Relaxed point defects in SrNb2O6 (Pbcn)

Each is one defect in a periodic cell, named by the atoms that it adds and removes. Nearby atoms may have rearranged, and its site needn't be the most stable one. Unless it was free, the lattice is the bulk crystal's, which may come from another functional.

One interstitial Sr atom (Nb32O96Sr17, charge +2), loosely relaxed in r2SCAN:
145
Lattice="0 -11.8508 0 0 -5.9254 10.5912 -15.4361 0 0" pbc="T T T"
O -6.092 -5.465 0.009
O -6.165 -11.505 0.091
O -1.532 -2.571 0.142
O -1.628 -8.517 0.184
O -9.11 -3.599 0.518
O -14.035 -0.617 0.55
O -9.175 -9.494 0.601
O -14.012 -6.522 0.582
O -3.78 -9.729 0.732
O -3.984 -6.738 0.716
O -3.688 -3.707 0.682
O -3.985 -0.823 0.678
Nb -10.382 -10.777 0.982
Nb -12.849 -7.813 1.048
Nb -10.292 -4.862 1.023
Nb -12.869 -1.908 1.008
Sr -7.774 -1.571 1.246
Sr -15.401 -10.471 1.344
Sr -15.406 -4.562 1.365
Sr -7.74 -7.521 1.456
Nb -5.183 -4.665 1.496
Nb -5.115 -10.863 1.558
Nb -2.574 -1.836 1.63
Nb -2.648 -7.782 1.699
O -11.538 -12.726 1.976
O -11.704 -9.756 1.973
O -11.492 -6.784 1.989
O -11.653 -3.845 1.979
O -6.304 -3.375 2.03
O -1.445 -12.384 2.131
O -1.487 -6.497 2.152
O -6.298 -9.631 2.256
O -9.358 -11.636 2.42
O -13.875 -8.577 2.525
O -9.298 -5.641 2.513
O -13.854 -2.701 2.49
O -6.158 -6.009 2.631
O -6.069 -12.303 2.744
O -1.593 -9.227 2.805
O -1.529 -3.263 2.776
O -9.189 -2.436 3.138
O -13.985 -11.301 3.2
O -9.241 -8.36 3.227
O -13.997 -5.395 3.225
O -3.891 -10.976 3.336
O -4.002 -4.914 3.314
O -3.899 -7.883 3.367
O -3.693 -2.099 3.364
Nb -10.365 -13.027 3.644
Nb -12.853 -9.996 3.696
Nb -10.355 -7.019 3.705
Nb -12.84 -4.095 3.681
Sr -15.339 -13.294 3.942
Sr -8.111 -10.418 3.89
Sr -7.785 -4.318 3.91
Sr -15.43 -7.322 3.985
Nb -5.082 -6.484 4.209
Nb -5.169 -13.031 4.286
Nb -2.371 -10.137 4.309
Nb -2.536 -3.954 4.277
Sr -5.406 -9.486 4.532
O -6.566 -7.569 4.548
O -11.7 -14.032 4.621
O -11.452 -11.011 4.612
O -11.719 -8.057 4.636
O -11.471 -5.12 4.626
O -1.453 -5.317 4.719
O -6.32 -14.307 4.773
O -1.212 -11.399 4.775
O -9.331 -12.242 5.113
O -13.879 -9.254 5.176
O -9.308 -6.276 5.173
O -13.862 -3.333 5.159
O -1.521 -14.438 5.446
O -6.128 -11.593 5.4
O -1.557 -8.62 5.423
O -6.002 -5.185 5.429
O -9.161 -3.55 5.839
O -13.972 -12.452 5.85
O -9.135 -9.547 5.908
O -4.002 -6.865 5.943
O -14.044 -6.536 5.885
O -3.602 -9.987 5.995
O -3.672 -3.758 6.042
O -3.997 -12.745 6.057
Nb -12.839 -13.756 6.343
Nb -12.869 -7.819 6.34
Nb -10.32 -4.838 6.33
Nb -10.349 -10.819 6.359
Sr -7.77 -13.443 6.618
Sr 0 -4.545 6.616
Sr -15.364 -10.505 6.698
Sr -7.767 -7.465 6.661
Nb -2.594 -7.819 6.894
Nb -2.55 -13.753 6.96
Nb -5.095 -4.655 7.048
Nb -4.988 -11.032 7.078
O -6.114 -9.585 7.139
O -11.701 -15.665 7.266
O -11.462 -12.716 7.265
O -11.681 -9.759 7.279
O -11.491 -6.78 7.264
O -1.464 -6.509 7.35
O -1.445 -12.425 7.448
O -6.239 -15.238 7.575
O -13.89 -14.49 7.811
O -9.282 -11.585 7.804
O -13.858 -8.603 7.826
O -9.295 -5.609 7.797
O -6.099 -6.211 8.007
O -1.559 -15.154 8.117
O -6.133 -12.284 8.119
O -1.55 -9.22 8.083
O -9.171 -14.287 8.496
O -13.96 -11.339 8.525
O -9.173 -8.33 8.487
O -14.03 -5.352 8.491
O -3.739 -8.046 8.598
O -3.764 -13.992 8.664
O -3.921 -11.041 8.737
O -3.95 -5.071 8.709
Nb -12.88 -15.906 8.967
Nb -10.306 -12.985 9.005
Nb -12.83 -10.023 8.998
Nb -10.345 -7.043 8.955
Sr -7.728 -10.271 9.16
Sr -15.423 -7.306 9.232
Sr -7.782 -16.187 9.29
Sr -15.431 -13.255 9.313
Nb -5.104 -6.999 9.501
Nb -2.555 -15.885 9.63
Nb -2.506 -9.938 9.605
Nb -5.114 -13.016 9.674
O -11.503 -16.96 9.89
O -11.698 -14.002 9.926
O -11.436 -11.048 9.912
O -6.301 -8.281 9.911
O -11.694 -8.081 9.913
O -1.41 -17.191 10.073
O -1.374 -11.245 10.073
O -6.283 -14.259 10.226
O -9.321 -6.26 10.407
O -13.884 -15.161 10.458
O -9.273 -12.261 10.478
O -13.869 -9.279 10.457

One interstitial Sr atom (Nb32O96Sr17, charge +1, atomic moments summing to 0.9 μB), loosely relaxed in r2SCAN:
145
Lattice="0 -11.8508 0 0 -5.9254 10.5912 -15.4361 0 0" pbc="T T T"
O -6.107 -5.481 0.042
O -6.153 -11.516 0.091
O -1.617 -8.525 0.181
O -1.534 -2.57 0.155
O -9.106 -3.605 0.519
O -9.171 -9.494 0.596
O -14.009 -6.521 0.581
O -14.041 -0.612 0.55
O -3.785 -9.718 0.707
O -3.984 -6.75 0.715
O -3.682 -3.716 0.693
O -3.97 -0.821 0.662
Nb -10.375 -10.775 0.985
Nb -12.847 -7.812 1.045
Nb -10.286 -4.866 1.024
Nb -12.874 -1.902 1.008
Sr -7.76 -1.573 1.24
Sr -15.426 -10.459 1.345
Sr -15.416 -4.553 1.364
Sr -7.715 -7.527 1.462
Nb -5.177 -4.672 1.507
Nb -5.096 -10.856 1.562
Nb -2.574 -1.83 1.63
Nb -2.649 -7.78 1.701
O -11.537 -12.726 1.974
O -11.705 -9.759 1.972
O -11.488 -6.789 1.988
O -11.651 -3.847 1.979
O -6.3 -3.38 2.033
O -1.44 -12.379 2.133
O -1.49 -6.485 2.141
O -6.292 -9.63 2.252
O -9.36 -11.632 2.426
O -13.871 -8.57 2.528
O -9.299 -5.641 2.52
O -13.849 -2.69 2.498
O -6.159 -6.008 2.649
O -6.073 -12.31 2.715
O -1.602 -9.203 2.803
O -1.521 -3.255 2.784
O -9.186 -2.434 3.137
O -13.997 -11.295 3.197
O -9.236 -8.368 3.222
O -13.993 -5.386 3.218
O -3.886 -10.973 3.302
O -4.003 -4.923 3.326
O -3.888 -7.877 3.366
O -3.692 -2.092 3.358
Nb -10.364 -13.027 3.644
Nb -12.858 -9.997 3.694
Nb -10.345 -7.029 3.706
Nb -12.834 -4.091 3.682
Sr -15.353 -13.288 3.945
Sr -8.093 -10.434 3.891
Sr -7.776 -4.322 3.911
Sr -15.428 -7.304 3.97
Nb -5.087 -6.507 4.222
Nb -5.192 -13.019 4.283
Nb -2.373 -10.115 4.341
Nb -2.544 -3.941 4.276
O -6.569 -7.603 4.538
O -11.702 -14.032 4.62
O -11.465 -11.016 4.611
Sr -5.379 -9.512 4.556
O -11.717 -8.056 4.637
O -11.469 -5.117 4.628
O -1.456 -5.307 4.715
O -6.311 -14.332 4.763
O -1.225 -11.398 4.79
O -9.345 -12.251 5.122
O -13.874 -9.257 5.182
O -9.308 -6.286 5.179
O -13.862 -3.339 5.164
O -6.195 -11.621 5.334
O -1.495 -8.593 5.42
O -6.013 -5.212 5.438
O -1.531 -14.436 5.451
O -9.157 -3.556 5.839
O -13.975 -12.453 5.852
O -9.149 -9.546 5.894
O -14.04 -6.532 5.88
O -3.999 -12.732 6.036
O -3.548 -9.927 5.97
O -3.998 -6.861 5.952
O -3.679 -3.76 6.037
Nb -12.843 -13.758 6.343
Nb -12.871 -7.818 6.341
Nb -10.314 -4.843 6.333
Nb -10.353 -10.82 6.354
Sr -7.745 -13.433 6.606
Sr -0.014 -4.546 6.616
Sr -15.373 -10.499 6.706
Sr -7.749 -7.48 6.662
Nb -2.584 -7.839 6.885
Nb -2.576 -13.726 6.957
Nb -5.088 -4.661 7.048
Nb -5.032 -10.997 7.086
O -6.177 -9.548 7.131
O -11.701 -15.674 7.268
O -11.466 -12.726 7.267
O -11.687 -9.764 7.28
O -11.489 -6.784 7.265
O -1.466 -6.514 7.349
O -1.448 -12.418 7.453
O -6.237 -15.246 7.569
O -13.888 -14.488 7.818
O -9.295 -11.577 7.809
O -13.855 -8.593 7.834
O -9.294 -5.606 7.806
O -6.102 -6.209 8.013
O -1.554 -15.144 8.103
O -1.544 -9.214 8.092
O -6.175 -12.296 8.156
O -9.164 -14.287 8.489
O -13.96 -11.336 8.526
O -9.173 -8.333 8.489
O -14.033 -5.354 8.49
O -3.735 -8.047 8.595
O -3.753 -14.007 8.652
O -3.948 -5.071 8.701
O -3.895 -11.065 8.779
Nb -12.882 -15.91 8.968
Nb -10.298 -12.99 9.002
Nb -12.829 -10.021 9.002
Nb -10.341 -7.044 8.956
Sr -7.707 -10.278 9.156
Sr -0.008 -7.308 9.237
Sr -7.764 -16.186 9.295
Sr -0.003 -13.251 9.311
Nb -5.098 -7.002 9.499
Nb -2.554 -15.866 9.613
Nb -2.524 -9.966 9.6
Nb -5.128 -13.011 9.654
O -11.504 -16.96 9.895
O -11.696 -14.003 9.924
O -11.438 -11.047 9.916
O -6.293 -8.286 9.914
O -11.695 -8.078 9.914
O -1.414 -17.181 10.059
O -1.357 -11.247 10.077
O -6.29 -14.264 10.22
O -9.322 -6.265 10.413
O -13.882 -15.166 10.464
O -9.273 -12.269 10.483
O -13.868 -9.277 10.463

One interstitial Nb atom (Nb33O96Sr16, charge +5), loosely relaxed in r2SCAN:
145
Lattice="0 -11.8508 0 0 -5.9254 10.5912 -15.4361 0 0" pbc="T T T"
O -1.621 -8.518 0.001
O -1.596 -2.535 0.03
O -6.098 -11.526 0.077
O -6.132 -5.587 0.084
O -13.97 -6.469 0.538
O -9.149 -9.454 0.576
O -3.969 -6.776 0.606
O -9.185 -3.491 0.596
O -13.95 -0.536 0.603
O -3.733 -9.759 0.718
O -3.782 -3.851 0.671
O -3.916 -0.853 0.661
Nb -10.303 -10.755 1.035
Nb -12.805 -7.756 1.017
Nb -10.32 -4.808 1.064
Nb -12.807 -1.853 1.066
Sr -15.283 -10.457 1.302
Sr -7.797 -7.502 1.301
Sr -15.333 -4.538 1.263
Sr -7.772 -1.577 1.316
Nb -2.574 -7.769 1.492
Nb -5.168 -10.788 1.599
Nb -5.204 -4.873 1.628
Nb -2.542 -1.795 1.66
O -11.45 -12.656 1.99
O -11.676 -9.697 1.953
O -11.45 -6.717 1.972
O -1.417 -6.517 2.022
O -11.691 -3.758 1.978
O -6.299 -9.5 2.086
O -6.304 -3.56 2.113
O -1.42 -12.375 2.215
O -9.268 -11.521 2.497
O -13.852 -8.531 2.458
O -9.255 -5.563 2.502
O -13.872 -2.612 2.508
O -1.594 -3.361 2.645
O -6.074 -12.27 2.731
O -1.547 -9.289 2.653
O -6.141 -6.327 2.737
O -9.133 -8.268 3.21
O -13.997 -5.325 3.178
O -9.125 -2.36 3.227
O -14.019 -11.201 3.291
O -3.723 -8.082 3.309
O -3.976 -5.116 3.302
O -3.685 -2.082 3.342
O -3.959 -10.987 3.355
Nb -12.783 -9.926 3.647
Nb -10.301 -12.93 3.691
Nb -10.296 -6.972 3.673
Nb -12.831 -4.047 3.681
Sr -7.819 -10.235 3.949
Sr -15.347 -7.263 3.936
Sr -15.327 -13.237 4.001
Nb -2.692 -9.721 4.044
Sr -7.777 -4.309 3.992
Nb -2.552 -4.096 4.14
Nb -5.097 -12.917 4.242
Nb -5.169 -7.004 4.261
O -11.667 -13.973 4.621
O -11.477 -10.978 4.629
O -11.623 -8.019 4.632
O -11.472 -5.071 4.629
O -1.422 -5.35 4.714
O -6.179 -14.22 4.794
O -6.239 -8.335 4.773
O -1.608 -11.04 5.109
O -13.824 -9.057 5.066
O -9.273 -6.185 5.133
O -13.862 -3.274 5.14
O -9.285 -12.147 5.154
O -1.755 -8.392 5.275
O -1.596 -14.505 5.359
O -6.183 -11.5 5.369
O -6.153 -5.598 5.385
O -13.954 -6.429 5.819
O -13.975 -12.459 5.869
O -9.168 -9.44 5.851
O -9.155 -3.501 5.861
O -3.864 -9.823 5.976
O -3.964 -6.73 5.964
O -3.773 -3.825 5.968
O -3.823 -12.628 6.081
Nb -12.784 -13.744 6.342
Nb -10.315 -10.738 6.334
Nb -12.788 -7.708 6.307
Nb -10.307 -4.803 6.331
Sr -14.944 -10.395 6.547
Sr -7.788 -13.441 6.605
Sr -7.843 -7.469 6.599
Sr -15.327 -4.563 6.595
Nb -2.51 -11.214 6.832
Nb -2.735 -14.275 6.891
Nb -5.448 -10.7 6.915
Nb -2.611 -7.741 6.88
Nb -5.218 -4.944 6.951
O -11.675 -15.603 7.261
O -11.456 -12.673 7.273
O -11.698 -9.709 7.26
O -11.445 -6.695 7.273
O -6.298 -15.448 7.398
O -1.474 -12.661 7.391
O -6.5 -9.378 7.438
O -1.362 -6.597 7.429
O -1.711 -9.613 7.707
O -13.866 -14.484 7.788
O -9.275 -11.505 7.797
O -13.829 -8.507 7.763
O -9.267 -5.572 7.79
O -1.622 -15.339 8.04
O -6.171 -12.148 8.067
O -6.119 -6.351 8.055
O -3.877 -11.006 8.391
O -9.125 -14.211 8.526
O -9.173 -8.283 8.515
O -13.969 -5.318 8.507
O -3.814 -14.037 8.586
O -13.963 -11.207 8.567
O -3.662 -8.131 8.633
O -3.928 -5.149 8.593
Nb -12.807 -15.871 8.979
Nb -10.294 -12.918 8.98
Nb -12.771 -9.914 9.014
Nb -10.313 -6.975 8.988
Sr -7.787 -16.202 9.288
Sr -15.33 -13.219 9.267
Sr -7.849 -10.245 9.34
Sr -15.266 -7.249 9.292
Nb -5.169 -12.981 9.559
Nb -5.1 -7.061 9.58
Nb -2.617 -16.031 9.663
Nb -2.65 -9.844 9.706
O -11.448 -16.92 9.913
O -11.663 -13.957 9.908
O -11.451 -10.98 9.934
O -11.678 -8.025 9.92
O -6.293 -14.264 10.037
O -1.484 -11.184 9.958
O -1.429 -17.265 10.142
O -6.216 -8.353 10.079
O -13.852 -15.093 10.423
O -13.863 -9.14 10.437
O -9.262 -6.224 10.446
O -9.285 -12.136 10.453

One interstitial Nb atom (Nb33O96Sr16, charge +4, atomic moments summing to 0.9 μB), loosely relaxed in r2SCAN:
145
Lattice="0 -11.8508 0 0 -5.9254 10.5912 -15.4361 0 0" pbc="T T T"
O -1.615 -8.532 0.031
O -6.108 -11.527 0.089
O -6.122 -5.578 0.091
O -1.579 -2.549 0.056
O -13.977 -6.472 0.53
O -9.148 -9.45 0.567
O -3.963 -6.782 0.615
O -9.18 -3.494 0.593
O -13.958 -0.541 0.585
O -3.737 -9.761 0.715
O -3.757 -3.817 0.685
O -3.926 -0.847 0.664
Nb -10.299 -10.752 1.028
Nb -12.811 -7.757 1.011
Nb -10.319 -4.81 1.058
Nb -12.814 -1.852 1.056
Sr -15.309 -10.462 1.296
Sr -7.778 -7.494 1.311
Sr -15.355 -4.538 1.264
Sr -7.752 -1.574 1.318
Nb -2.584 -7.783 1.524
Nb -5.164 -10.789 1.61
Nb -5.159 -4.839 1.614
Nb -2.544 -1.821 1.63
O -11.676 -9.7 1.949
O -11.454 -12.659 1.982
O -11.454 -6.721 1.966
O -1.42 -6.525 2.035
O -11.691 -3.763 1.972
O -6.304 -9.498 2.086
O -6.29 -3.548 2.108
O -1.421 -12.393 2.194
O -9.272 -11.515 2.497
O -13.851 -8.529 2.458
O -9.261 -5.564 2.502
O -13.868 -2.604 2.509
O -6.072 -12.262 2.746
O -1.542 -9.296 2.678
O -6.124 -6.313 2.735
O -1.573 -3.355 2.675
O -9.138 -8.276 3.203
O -13.998 -5.326 3.171
O -9.124 -2.36 3.22
O -14.019 -11.207 3.274
O -3.721 -8.09 3.313
O -3.967 -5.112 3.304
O -3.689 -2.105 3.336
O -3.964 -10.987 3.357
Nb -12.79 -9.931 3.641
Nb -10.302 -12.932 3.683
Nb -10.298 -6.978 3.669
Nb -12.835 -4.046 3.675
Sr -7.801 -10.239 3.949
Sr -15.359 -7.266 3.937
Sr -15.357 -13.232 3.999
Sr -7.755 -4.317 3.977
Nb -2.646 -9.791 4.093
Nb -5.151 -7.017 4.24
Nb -2.546 -4.096 4.152
Nb -5.071 -12.929 4.251
O -11.665 -13.972 4.617
O -11.479 -10.977 4.623
O -11.63 -8.019 4.626
O -11.474 -5.072 4.622
O -1.413 -5.354 4.721
O -6.175 -14.226 4.79
O -6.245 -8.332 4.762
O -1.579 -11.037 5.11
O -13.825 -9.069 5.067
O -9.278 -6.199 5.134
O -13.859 -3.278 5.139
O -9.292 -12.152 5.151
O -1.761 -8.364 5.282
O -1.584 -14.516 5.37
O -6.195 -11.514 5.376
O -6.16 -5.601 5.385
O -9.168 -9.441 5.843
O -13.959 -6.432 5.822
O -9.155 -3.511 5.844
O -13.973 -12.456 5.858
O -3.848 -9.828 6.014
O -3.974 -6.715 5.963
O -3.771 -3.817 5.97
O -3.831 -12.637 6.062
Nb -12.789 -13.743 6.335
Nb -10.314 -10.738 6.329
Nb -12.794 -7.714 6.306
Nb -10.306 -4.808 6.323
Sr -14.987 -10.398 6.54
Sr -7.784 -13.452 6.59
Sr -7.821 -7.471 6.592
Sr -15.342 -4.55 6.6
Nb -2.746 -14.227 6.878
Nb -5.45 -10.735 6.923
Nb -2.597 -7.701 6.882
Nb -5.219 -4.939 6.936
Nb -2.519 -11.156 6.952
O -11.675 -15.612 7.256
O -11.456 -12.678 7.268
O -11.695 -9.71 7.257
O -11.446 -6.704 7.268
O -6.308 -15.446 7.388
O -1.486 -12.662 7.391
O -6.497 -9.398 7.428
O -1.364 -6.534 7.427
O -13.864 -14.483 7.787
O -9.282 -11.5 7.797
O -1.644 -9.485 7.751
O -13.829 -8.513 7.763
O -9.271 -5.57 7.79
O -1.628 -15.306 8.05
O -6.211 -12.17 8.074
O -6.126 -6.337 8.059
O -9.129 -14.215 8.514
O -13.962 -11.221 8.55
O -3.955 -11.007 8.471
O -9.167 -8.285 8.508
O -13.972 -5.325 8.505
O -3.826 -14.027 8.59
O -3.671 -8.1 8.625
O -3.937 -5.138 8.593
Nb -12.812 -15.878 8.973
Nb -10.292 -12.921 8.975
Nb -12.781 -9.925 9.005
Nb -10.309 -6.98 8.983
Sr -7.771 -16.202 9.286
Sr -15.356 -13.231 9.266
Sr -7.835 -10.251 9.339
Sr -15.297 -7.267 9.281
Nb -5.171 -12.973 9.569
Nb -2.622 -9.878 9.641
Nb -5.098 -7.057 9.579
Nb -2.619 -16.018 9.653
O -11.447 -16.919 9.908
O -11.664 -13.956 9.903
O -11.451 -10.981 9.928
O -11.676 -8.026 9.915
O -6.297 -14.261 10.049
O -1.453 -11.205 9.963
O -1.432 -17.262 10.124
O -6.225 -8.347 10.068
O -13.851 -15.102 10.424
O -13.86 -9.154 10.437
O -9.263 -6.229 10.446
O -9.284 -12.143 10.453

O in place of one Sr atom (Nb32O97Sr15, charge +2, atomic moments summing to 1.7 μB), loosely relaxed in r2SCAN:
144
Lattice="0 -11.8508 0 0 -5.9254 10.5912 -15.4361 0 0" pbc="T T T"
O -6.106 -11.501 0.11
O -1.651 -8.476 0.058
O -6.192 -5.582 0.123
O -1.581 -2.639 0.099
O -9.161 -9.469 0.546
O -9.129 -3.553 0.547
O -13.956 -0.598 0.541
O -13.991 -6.486 0.596
O -3.792 -9.691 0.667
O -3.977 -6.719 0.687
O -3.757 -3.767 0.702
O -3.958 -0.848 0.707
O -1.218 -11.239 1.021
Nb -10.308 -10.767 1.046
Nb -10.298 -4.835 1.036
Nb -12.817 -1.864 1.035
Nb -12.818 -7.744 1.136
Sr -7.779 -7.52 1.332
Sr -15.383 -4.524 1.347
Sr -7.746 -1.577 1.31
Nb -2.86 -2.188 1.482
Nb -5.153 -10.742 1.641
Nb -2.547 -7.767 1.637
Nb -5.188 -4.932 1.672
O -1.432 -12.332 1.808
O -11.682 -9.717 1.941
O -11.44 -12.675 1.972
O -11.414 -6.728 1.973
O -11.654 -3.816 1.982
O -6.316 -9.465 2.109
O -1.423 -6.452 2.101
O -6.26 -3.556 2.083
O -9.272 -11.505 2.514
O -9.254 -5.593 2.503
O -13.844 -2.645 2.513
O -13.783 -8.457 2.589
O -6.14 -12.194 2.771
O -1.61 -9.162 2.776
O -6.148 -6.265 2.798
O -1.572 -3.186 2.753
O -13.99 -11.298 3.151
O -9.139 -8.317 3.227
O -13.981 -5.357 3.218
O -9.14 -2.377 3.199
O -3.958 -10.983 3.309
O -3.792 -7.998 3.3
O -3.929 -5.036 3.309
O -3.744 -2.087 3.297
Nb -12.875 -10.019 3.621
Nb -10.311 -12.945 3.682
Nb -10.289 -7.014 3.698
Nb -12.824 -4.059 3.679
Sr -15.411 -13.153 3.848
Sr -7.752 -10.278 4
Sr -15.414 -7.329 3.96
Sr -7.747 -4.323 3.964
Nb -2.57 -9.955 4.244
Nb -5.14 -12.906 4.279
Nb -5.106 -7.035 4.317
Nb -2.568 -4.025 4.268
O -11.679 -13.973 4.621
O -11.465 -11.012 4.607
O -11.432 -5.089 4.61
O -6.263 -14.221 4.749
O -1.437 -11.269 4.712
O -11.639 -8.013 4.651
O -1.405 -5.309 4.72
O -6.272 -8.31 4.78
O -9.286 -12.195 5.163
O -13.831 -9.241 5.154
O -9.234 -6.252 5.155
O -13.854 -3.313 5.154
O -1.531 -14.419 5.392
O -6.115 -11.499 5.429
O -1.585 -8.511 5.432
O -6.11 -5.529 5.4
O -14.044 -12.443 5.804
O -9.155 -9.491 5.884
O -14.009 -6.522 5.865
O -9.127 -3.541 5.86
O -3.934 -12.701 5.984
O -3.747 -9.721 5.969
O -3.952 -6.751 5.992
O -3.695 -3.798 5.974
Nb -12.876 -13.717 6.299
Nb -10.351 -10.771 6.307
Nb -12.84 -7.814 6.321
Nb -10.265 -4.86 6.303
Sr -7.752 -13.429 6.638
Sr -15.383 -10.478 6.583
Sr -7.746 -7.518 6.634
Sr -15.395 -4.55 6.607
Nb -2.542 -13.715 6.861
Nb -5.1 -10.734 6.916
Nb -2.564 -7.77 6.933
Nb -5.113 -4.821 6.886
O -11.677 -15.684 7.222
O -11.512 -12.693 7.259
O -11.682 -9.738 7.28
O -11.474 -6.766 7.279
O -6.243 -15.381 7.411
O -1.418 -12.44 7.426
O -6.265 -9.462 7.406
O -1.428 -6.487 7.482
O -13.851 -14.504 7.792
O -9.33 -11.562 7.816
O -13.858 -8.566 7.813
O -9.274 -5.606 7.8
O -1.555 -9.267 8.031
O -6.109 -6.261 8.032
O -1.563 -15.204 8.081
O -6.129 -12.198 8.065
O -9.215 -14.252 8.502
O -14.004 -11.287 8.488
O -9.144 -8.321 8.497
O -14.017 -5.346 8.513
O -3.958 -11.03 8.637
O -3.724 -8.044 8.64
O -3.92 -5.071 8.648
O -3.748 -14.027 8.662
Nb -12.754 -15.971 8.87
Nb -10.356 -12.938 8.964
Nb -12.848 -9.998 8.985
Nb -10.314 -7.04 8.974
Sr -7.772 -10.276 9.235
Sr -7.75 -16.197 9.267
Sr -15.362 -13.241 9.293
Sr -15.351 -7.32 9.3
Nb -2.799 -15.598 9.493
Nb -2.533 -10.009 9.492
Nb -5.137 -7.001 9.524
Nb -5.182 -12.883 9.597
O -11.469 -16.96 9.9
O -11.792 -14.038 9.906
O -11.476 -11.036 9.924
O -11.664 -8.072 9.915
O -6.291 -14.217 10.044
O -1.399 -11.278 10.042
O -6.274 -8.295 10.021
O -1.64 -17.35 10.312
O -13.755 -15.073 10.406
O -9.32 -12.222 10.447
O -9.292 -6.259 10.446
O -13.859 -9.233 10.455

O in place of one Sr atom (Nb32O97Sr15, charge +4, atomic moments summing to 1.7 μB), loosely relaxed in r2SCAN:
144
Lattice="0 -11.8508 0 0 -5.9254 10.5912 -15.4361 0 0" pbc="T T T"
O -6.187 -11.51 0.109
O -1.62 -8.5 0.073
O -6.168 -5.608 0.126
O -1.602 -2.649 0.113
O -13.881 -9.668 0.504
O -14.057 -6.601 0.511
O -9.16 -3.553 0.49
O -13.94 -0.702 0.543
O -9.134 -9.48 0.555
O -3.988 -6.731 0.65
O -3.784 -3.78 0.648
O -3.77 -9.721 0.66
O -4.041 -0.845 0.652
Nb -10.271 -10.772 1.039
Nb -10.324 -4.815 0.987
Nb -12.769 -7.683 1.129
Nb -12.765 -1.969 1.051
O -14.498 -10.593 1.251
Sr -7.663 -7.503 1.296
Sr -0.039 -4.54 1.327
Sr -7.71 -1.593 1.317
Nb -2.597 -7.734 1.522
Nb -2.641 -1.857 1.544
Nb -5.175 -10.774 1.588
Nb -5.132 -4.828 1.589
O -1.493 -12.339 1.912
O -11.522 -12.658 2.012
O -11.617 -9.609 1.993
O -11.46 -6.627 1.997
O -11.655 -3.789 1.982
O -6.302 -9.465 2.082
O -1.431 -6.473 2.057
O -6.298 -3.546 2.076
O -9.318 -11.509 2.549
O -14.126 -10.721 2.48
O -9.236 -5.557 2.492
O -13.821 -2.636 2.567
O -13.689 -8.262 2.702
O -6.164 -12.179 2.769
O -1.634 -9.134 2.822
O -6.095 -6.286 2.771
O -1.567 -3.217 2.767
O -9.132 -8.265 3.207
O -13.991 -5.348 3.199
O -9.18 -2.401 3.185
O -3.989 -10.999 3.304
O -3.618 -8.088 3.327
O -3.938 -5.075 3.286
O -3.761 -2.093 3.287
Nb -10.331 -12.974 3.688
Nb -10.17 -6.874 3.65
Nb -12.851 -4.069 3.714
Sr -0.099 -13.185 3.826
Nb -12.502 -9.566 3.797
Sr -7.7 -10.271 3.978
Sr -0.088 -7.273 3.984
Sr -7.64 -4.32 3.972
Nb -5.142 -12.951 4.246
Nb -2.593 -4.023 4.233
Nb -2.696 -10.01 4.327
Nb -5.07 -6.997 4.262
O -11.538 -11 4.583
O -11.602 -8.063 4.626
O -11.417 -5.137 4.598
O -6.303 -14.231 4.737
O -11.699 -13.977 4.662
O -1.428 -11.25 4.663
O -6.196 -8.32 4.719
O -1.432 -5.307 4.726
O -13.832 -9.281 5.146
O -9.368 -12.22 5.201
O -9.191 -6.262 5.18
O -13.84 -3.363 5.229
O -1.557 -14.449 5.416
O -6.164 -11.527 5.419
O -6.096 -5.605 5.4
O -1.593 -8.554 5.455
O -14.051 -12.419 5.7
O -9.145 -3.546 5.838
O -3.968 -12.689 5.942
O -9.174 -9.525 5.882
O -14.019 -6.528 5.877
O -3.747 -3.782 5.943
O -3.753 -9.767 5.996
O -3.921 -6.758 5.962
Nb -12.933 -13.694 6.296
Nb -10.247 -4.873 6.293
Nb -10.322 -10.811 6.376
Nb -12.891 -7.809 6.415
Sr -7.737 -13.447 6.628
Sr -0.058 -10.469 6.596
Sr -7.64 -7.544 6.618
Sr -0.053 -4.549 6.639
Nb -2.623 -13.736 6.881
Nb -5.161 -10.795 6.917
Nb -2.572 -7.774 6.943
Nb -5.101 -4.82 6.901
O -11.717 -15.752 7.206
O -6.296 -15.403 7.345
O -11.551 -12.724 7.292
O -11.724 -9.756 7.259
O -11.493 -6.793 7.285
O -1.472 -12.433 7.352
O -6.303 -9.488 7.378
O -1.432 -6.476 7.482
O -9.318 -5.601 7.819
O -13.834 -14.432 7.904
O -9.374 -11.564 7.886
O -13.891 -8.537 7.862
O -6.133 -6.248 8.049
O -1.608 -15.191 8.118
O -6.184 -12.206 8.059
O -1.589 -9.234 8.078
O -14.036 -11.292 8.448
O -9.298 -14.296 8.495
O -9.132 -8.331 8.47
O -3.759 -13.993 8.619
O -4.003 -11.043 8.616
O -3.781 -8.054 8.601
O -14.028 -5.255 8.584
O -3.953 -5.05 8.614
Nb -12.714 -15.911 8.834
Nb -10.412 -12.993 8.995
Nb -12.875 -10.032 8.969
Nb -10.298 -7.073 8.967
Sr -7.704 -16.202 9.236
Sr -0.102 -13.187 9.226
Sr -7.699 -10.302 9.247
Sr -0.017 -7.297 9.355
Nb -5.138 -12.951 9.531
Nb -2.625 -9.996 9.538
Nb -5.16 -7.042 9.536
Nb -2.616 -15.914 9.611
O -11.913 -14.121 9.925
O -11.533 -11.083 9.946
O -11.633 -8.12 9.928
O -11.52 -16.916 9.972
O -6.296 -14.248 10.003
O -1.468 -11.28 10.035
O -6.335 -8.316 10.002
O -1.496 -17.311 10.202
O -9.402 -12.288 10.495
O -13.836 -9.294 10.483
O -9.336 -6.273 10.467
